Relaxed point defects in As3P2In5 (C2)

Each is one defect in a periodic cell, named by the atoms that it adds and removes. Nearby atoms may have rearranged, and its site needn't be the most stable one. Unless it was free, the lattice is the bulk crystal's, which may come from another functional.

As in place of one In atom (As31In49P20, charge +2), relaxed in r2SCAN:
100
Lattice="0.0044 0 13.4681 13.4789 0 0.004 0.0022 15.0659 6.7341" pbc="T T T"
In 11.392 1.445 0.655
P 9.41 -0.001 1.344
In 7.407 1.467 2.01
In 0.777 4.485 2.035
As 12.145 2.946 2.793
In 3.367 1.654 3.35
In 10.075 4.609 3.424
As 8.094 3.009 4.042
As 1.379 6.058 4.04
As 1.268 0.075 4.073
As 12.778 1.478 4.728
In 6.032 4.509 4.728
In 12.766 7.519 4.729
In 6.033 10.507 4.724
P 10.918 0.106 5.348
P 4.053 3.015 5.39
P 10.77 6.052 5.401
P 4.032 9.061 5.41
P 10.767 12.06 5.398
In 2.11 4.529 6.033
In 8.843 1.57 6.098
In 8.803 7.564 6.084
In 2.075 10.57 6.104
In 8.802 13.551 6.088
As 13.445 2.941 6.644
As 6.803 0.006 6.719
As 6.748 6.038 6.738
As 0.009 9.051 6.737
As 6.73 12.056 6.74
In 4.719 1.514 7.369
In 11.354 4.532 7.362
In 4.665 7.536 7.374
In 11.4 10.538 7.363
In 4.658 13.561 7.373
P 2.757 0 8.065
P 9.453 3.017 8.109
P 2.696 6.004 8.053
P 9.451 9.041 8.076
P 2.695 12.08 8.106
In 0.739 1.399 8.736
In 0.722 7.49 8.734
In 7.467 10.517 8.746
In 0.659 13.514 8.706
In 7.452 4.494 8.753
As 12.115 0.01 9.446
As 5.382 3.014 9.422
As 12.134 5.996 9.411
As 5.373 9.05 9.428
As 12.108 12.032 9.428
As 5.318 15.06 9.441
In 10.116 1.591 10.147
In 3.386 4.603 10.089
In 10.118 7.595 10.085
In 3.37 10.621 10.111
In 10.144 13.646 10.063
As 1.367 3.019 10.722
As 8.116 0 10.781
As 8.119 6.025 10.79
As 1.377 9.014 10.785
As 8.134 12.082 10.791
In 6.034 1.465 11.458
In 12.772 4.466 11.464
In 6.035 7.5 11.46
In 12.774 10.474 11.458
In 6.036 13.526 11.465
P 4.038 0.002 12.124
P 4.037 6.027 12.117
P 10.781 9.014 12.122
P 4.024 12.082 12.119
P 10.788 3.016 12.183
In 2.082 1.51 12.779
In 8.815 4.52 12.837
In 2.082 7.514 12.843
In 8.833 10.539 12.816
In 2.061 13.55 12.876
As 0.006 0.01 13.444
As 6.74 3.016 13.467
As 13.471 5.993 13.493
As 6.753 9.049 13.464
As 0.007 12.033 13.462
In 4.685 4.54 14.102
In 11.412 7.53 14.119
In 4.671 10.556 14.107
In 11.473 13.573 14.133
P 2.721 3.018 14.766
P 9.475 6.003 14.824
P 2.717 9.043 14.802
P 9.477 12.084 14.767
In 7.47 7.492 15.478
In 0.728 10.496 15.49
In 7.477 13.521 15.476
As 5.376 6.037 16.157
As 12.112 9.047 16.156
As 5.394 12.055 16.15
In 3.399 7.646 16.839
In 10.126 10.655 16.817
In 3.399 13.632 16.837
As 8.126 9.061 17.492
As 1.389 12.06 17.506
In 12.775 13.495 18.193

P in place of one In atom (As30In49P21, charge +2), relaxed in r2SCAN:
100
Lattice="0.0044 0 13.4681 13.4789 0 0.004 0.0022 15.0659 6.7341" pbc="T T T"
In 11.402 1.446 0.677
P 9.408 0.004 1.34
In 7.399 1.467 2.005
In 0.769 4.466 2.044
As 5.302 0.001 2.704
As 12.175 2.883 2.875
In 3.34 1.655 3.346
In 10.092 4.594 3.428
As 8.093 3.012 4.033
As 1.383 6.058 4.032
As 1.182 0.139 4.098
P 12.765 1.468 4.728
In 6.03 4.514 4.718
In 12.772 7.521 4.723
In 6.039 10.511 4.716
P 11.02 0.178 5.311
P 4.054 3.014 5.378
P 10.775 6.055 5.395
P 4.033 9.069 5.407
In 2.097 4.512 6.018
In 8.876 1.586 6.082
In 8.806 7.569 6.074
In 2.077 10.581 6.108
In 8.807 13.552 6.082
As 13.42 2.877 6.551
As 6.832 0.013 6.699
As 6.751 6.042 6.729
As 0.016 9.051 6.734
As 6.732 12.059 6.737
In 11.368 4.517 7.339
In 4.74 1.516 7.354
In 4.664 7.536 7.366
In 11.406 10.537 7.355
In 4.659 13.565 7.368
P 2.694 5.996 8.038
P 2.772 0.007 8.053
P 9.464 3.019 8.109
P 9.458 9.04 8.07
P 2.691 12.095 8.114
In 0.741 1.399 8.702
In 7.459 4.498 8.745
In 0.727 7.486 8.73
In 7.478 10.524 8.743
In 0.655 13.538 8.719
As 12.124 0.017 9.444
As 5.389 3.016 9.413
As 12.143 5.982 9.395
As 5.379 9.054 9.42
As 12.116 12.03 9.422
In 3.388 4.603 10.078
In 10.129 7.587 10.074
In 3.376 10.625 10.109
In 10.171 13.665 10.055
In 10.124 1.595 10.152
As 1.366 3.016 10.697
As 8.123 0.003 10.775
As 8.125 6.025 10.786
As 1.384 9.009 10.782
As 8.153 12.101 10.785
In 6.038 1.469 11.45
In 12.777 4.464 11.459
In 6.04 7.503 11.453
In 12.781 10.47 11.454
In 6.043 13.533 11.453
P 4.043 0.005 12.115
P 4.041 6.027 12.107
P 10.789 9.008 12.114
P 4.022 12.097 12.111
P 10.799 3.015 12.196
In 2.084 1.512 12.76
In 8.823 4.521 12.835
In 2.084 7.507 12.844
In 8.845 10.544 12.803
In 2.053 13.572 12.862
As 0.01 0.015 13.441
As 6.743 3.019 13.461
As 13.474 5.981 13.496
As 6.762 9.056 13.456
As 0.019 12.033 13.454
In 4.685 4.541 14.095
In 11.419 7.525 14.114
In 4.676 10.565 14.099
In 11.5 13.592 14.121
P 9.496 12.101 14.744
P 2.719 3.018 14.753
P 9.488 5.994 14.827
P 2.723 9.047 14.795
In 7.482 7.493 15.471
In 0.736 10.499 15.488
In 7.491 13.529 15.461
As 5.38 6.042 16.148
As 12.118 9.049 16.148
As 5.407 12.062 16.141
In 3.402 7.651 16.834
In 10.135 10.667 16.801
In 3.408 13.636 16.827
As 8.135 9.07 17.48
As 1.398 12.065 17.503
In 12.782 13.497 18.192
P 10.777 12.062 18.86
